Sr2NaAuO4 (P4/mmm)

Sr2NaAuO4 was built from Sr2AgAuO4 (C2/m; itself a constructed crystal) by replacing Ag by Na.

Method
We optimised the atoms and lattice with plane-wave HSE06 in VASP, keeping the symmetry. For comparison we relaxed it with r2SCAN (VASP).

Computing times, on virtual CPUs of a shared Intel Xeon server
Method | k-points | One run
HSE06 (VASP) | 3×3×5 | not given
r2SCAN (VASP) | 4×4×7 | not given
MS2 (GPAW) | 4×4×7 | 5.1 min on 2 CPUs
MS-PBEl (VASP) | 4×4×7 | not given
M06-HF (VASP) | 3×3×4 | not given
RPA@r2SCAN (VASP) | n/a | not given
One run is the wall time to compute the 8-atom cell from scratch, at fixed geometry with those k-points, plus any analysis of its bands, orbitals and charges, which differs between methods. Semilocal runs correct the energies, forces and stresses of HSE06 (VASP) for a coarse k-mesh, and a single run's time leaves them out. The RPA's time for a cell covers about twenty starts of its program, on the primitive cell and several k-meshes, which count as one run.

An atom moved by 0.9 Å as the cell relaxed, so its bonds may not be those that it was built with. The cell's proportions changed by 32% as it relaxed. The HSE06 k-mesh is coarse, which can put its gap about 0.05 eV off.

Structure
The crystal is tetragonal (P4/mmm). Its primitive cell in JSON:
{"lattice_angstrom": [[4.1792, -4.1794, 0.0368], [4.1792, 4.1794, 0.0368], [-0.0299, 0.0, 3.3951]], "species": ["O", "O", "O", "O", "Sr", "Sr", "Na", "Au"], "fractional": [[0.7389, 0.2611, 0.0], [0.2611, 0.7389, 0.0], [0.2611, 0.2611, 0.0], [0.7389, 0.7389, 0.0], [0.0, 0.5, 0.5], [0.5, 0.0, 0.5], [0.0, 0.0, 0.0], [0.5, 0.5, 0.0]]}

Stability
At 0 K, PBEsol in the program VASP finds no imaginary vibration at the zone centre. The RPA's numerical error is about 5 meV per atom in a crystal with a clear gap and 15 in one without, or at times three times that, so it doesn't resolve smaller differences. In RPA@r2SCAN (VASP), at the HSE06 geometry, this crystal's formation energy from the elements is −1.996 eV/atom.

Properties
Property | Method and value
Band gap (eV) | HSE06 gives 3.17, r2SCAN gives 1.84
Formation energy (eV/atom) | HSE06 gives −1.822, r2SCAN gives −2.036
Volume per atom (Å³) | HSE06 gives 14.83, r2SCAN gives 14.81
Harmonic-mean electron mass (m_e) | HSE06 gives 0.620, r2SCAN gives 0.667

In HSE06 the gap is direct. M06-HF typically makes a semiconductor's gap 4.5 eV too wide. The hybrid M06-HF in the program VASP disagrees on the band gap, giving 9.64 eV.